Relaxed surfaces of Ti5Nb3 (Pmm2)

Miller indices refer to the conventional cell with roughly a = 3.3 Å, b = 6.6 Å, c = 6.5 Å. A slab's termination, or an adsorbate's site, needn't be the most stable one. Unless it was free, the lattice is the bulk crystal's, which may come from another functional.

A (011) slab (12 Nb and 20 Ti atoms, net moment 15 μB), relaxed in r2SCAN with the first 16 atoms held:
32
Lattice="6.5661 0 0 -3.283 9.2825 0 0 0 21.8145" pbc="T T F"
Ti 0 4.739 6.275
Ti 3.283 4.739 6.275
Ti 1.642 2.38 6.362
Ti 4.925 2.38 6.362
Nb -1.642 6.913 6.358
Nb 1.642 6.913 6.358
Ti 0 9.196 6.35
Ti 3.283 9.196 6.35
Ti 0 7.137 8.43
Ti 3.283 7.137 8.43
Nb 1.642 0.144 8.514
Nb 4.925 0.144 8.514
Nb 0 2.414 8.512
Nb 3.283 2.414 8.512
Ti -1.642 4.737 8.533
Ti 1.642 4.737 8.533
Nb 1.642 2.444 10.822
Nb 4.925 2.444 10.822
Ti -1.642 7.007 10.818
Ti 1.642 7.007 10.818
Ti 0 0.097 10.856
Ti 3.283 0.097 10.856
Ti 0 4.721 10.935
Ti 3.283 4.721 10.935
Ti 1.642 0.024 13.024
Ti 4.925 0.024 13.024
Ti 0 2.582 12.967
Ti 3.283 2.582 12.967
Nb 0 7.027 13.031
Nb 3.283 7.027 13.031
Nb -1.642 4.936 13.094
Nb 1.642 4.936 13.094

A (011) slab with H added as an adsorbate (1 H, 12 Nb and 20 Ti atoms, net moment 13.6 μB), relaxed in r2SCAN with the first 16 atoms held:
33
Lattice="6.5661 0 0 -3.283 9.2825 0 0 0 21.8145" pbc="T T F"
Nb -1.642 4.888 6.256
Nb 1.642 4.888 6.256
Nb 0 6.983 6.289
Nb 3.283 6.983 6.289
Ti -1.642 9.269 6.312
Ti 1.642 9.269 6.312
Ti 0 2.538 6.373
Ti 3.283 2.538 6.373
Ti 0 4.667 8.424
Ti 3.283 4.667 8.424
Ti 0 0.102 8.5
Ti 3.283 0.102 8.5
Nb 1.642 2.403 8.533
Nb 4.925 2.403 8.533
Ti -1.642 7.024 8.485
Ti 1.642 7.024 8.485
Nb 1.64 0.049 10.839
Nb 4.926 0.049 10.839
Nb 0 2.382 10.815
Nb 3.283 2.383 10.763
Ti -1.65 4.708 10.88
Ti 1.65 4.708 10.88
Ti 0 7.051 10.853
Ti 3.283 7.054 10.862
Ti 1.711 2.347 12.962
Ti 4.855 2.347 12.962
Nb -1.639 6.882 12.959
Nb 1.639 6.882 12.959
Ti 0 9.104 12.985
Ti 3.283 9.18 12.978
Ti 0 4.675 13.087
Ti 3.283 4.671 13.13
H 3.283 2.911 14.042

A (011) slab with H added as an adsorbate (1 H, 12 Nb and 20 Ti atoms, net moment 14.1 μB), relaxed in r2SCAN with the first 16 atoms held:
33
Lattice="6.5661 0 0 -3.283 9.2825 0 0 0 21.8145" pbc="T T F"
Ti 0 4.739 6.275
Ti 3.283 4.739 6.275
Ti 1.642 2.38 6.362
Ti 4.925 2.38 6.362
Nb -1.642 6.913 6.358
Nb 1.642 6.913 6.358
Ti 0 9.196 6.35
Ti 3.283 9.196 6.35
Ti 0 7.137 8.43
Ti 3.283 7.137 8.43
Nb 1.642 0.144 8.514
Nb 4.925 0.144 8.514
Nb 0 2.414 8.512
Nb 3.283 2.414 8.512
Ti -1.642 4.737 8.533
Ti 1.642 4.737 8.533
Ti -0.005 0.095 10.85
Ti 3.288 0.095 10.85
Nb 4.925 2.449 10.755
Ti -1.642 7.005 10.815
Ti 1.642 6.979 10.821
Nb 1.642 2.417 10.857
Ti 0.002 4.705 10.942
Ti 3.281 4.705 10.942
Ti 1.642 0.014 12.989
Ti -0.089 2.545 12.993
Ti 3.372 2.545 12.993
Nb 0.005 7.021 13.025
Nb 3.278 7.021 13.025
Ti 4.925 0.075 13.073
Nb 1.642 4.902 13.088
Nb -1.642 4.959 13.093
H 4.925 1.822 14.014

A (011) slab with H added as an adsorbate (1 H, 12 Nb and 20 Ti atoms, net moment 13.1 μB), relaxed in r2SCAN with the first 16 atoms held:
33
Lattice="6.5661 0 0 -3.283 9.2825 0 0 0 21.8145" pbc="T T F"
Nb -1.642 4.888 6.256
Nb 1.642 4.888 6.256
Nb 0 6.983 6.289
Nb 3.283 6.983 6.289
Ti -1.642 9.269 6.312
Ti 1.642 9.269 6.312
Ti 0 2.538 6.373
Ti 3.283 2.538 6.373
Ti 0 4.667 8.424
Ti 3.283 4.667 8.424
Ti 0 0.102 8.5
Ti 3.283 0.102 8.5
Nb 1.642 2.403 8.533
Nb 4.925 2.403 8.533
Ti -1.642 7.024 8.485
Ti 1.642 7.024 8.485
Nb 1.642 0.087 10.832
Nb 4.925 0.071 10.84
Nb 0.004 2.408 10.806
Nb 3.279 2.408 10.806
Ti -1.642 4.733 10.862
Ti 1.642 4.74 10.89
Ti -0.024 7.087 10.857
Ti 3.307 7.087 10.857
Ti 4.925 2.285 12.922
Nb 1.642 6.841 12.905
Ti 1.642 2.353 12.965
Nb -1.642 6.85 13.006
Ti -0.012 9.137 12.973
Ti 3.295 9.137 12.973
Ti -0.062 4.689 13.148
Ti 3.345 4.689 13.148
H -1.642 5.248 14.242

A (011) slab (12 Nb and 20 Ti atoms, net moment 14.4 μB), relaxed in r2SCAN with the first 16 atoms held:
32
Lattice="6.5661 0 0 -3.283 9.2825 0 0 0 21.8145" pbc="T T F"
Nb -1.642 4.888 6.256
Nb 1.642 4.888 6.256
Nb 0 6.983 6.289
Nb 3.283 6.983 6.289
Ti -1.642 9.269 6.312
Ti 1.642 9.269 6.312
Ti 0 2.538 6.373
Ti 3.283 2.538 6.373
Ti 0 4.667 8.424
Ti 3.283 4.667 8.424
Ti 0 0.102 8.5
Ti 3.283 0.102 8.5
Nb 1.642 2.403 8.533
Nb 4.925 2.403 8.533
Ti -1.642 7.024 8.485
Ti 1.642 7.024 8.485
Nb 1.639 0.045 10.829
Nb 4.927 0.045 10.829
Nb 0 2.385 10.798
Nb 3.283 2.387 10.795
Ti -1.642 4.72 10.882
Ti 1.642 4.72 10.882
Ti 0 7.06 10.856
Ti 3.283 7.058 10.859
Ti 1.645 2.34 12.934
Ti 4.921 2.34 12.934
Nb -1.637 6.882 12.957
Nb 1.637 6.882 12.957
Ti 0 9.149 12.978
Ti 3.283 9.149 12.979
Ti 0 4.692 13.11
Ti 3.283 4.696 13.112
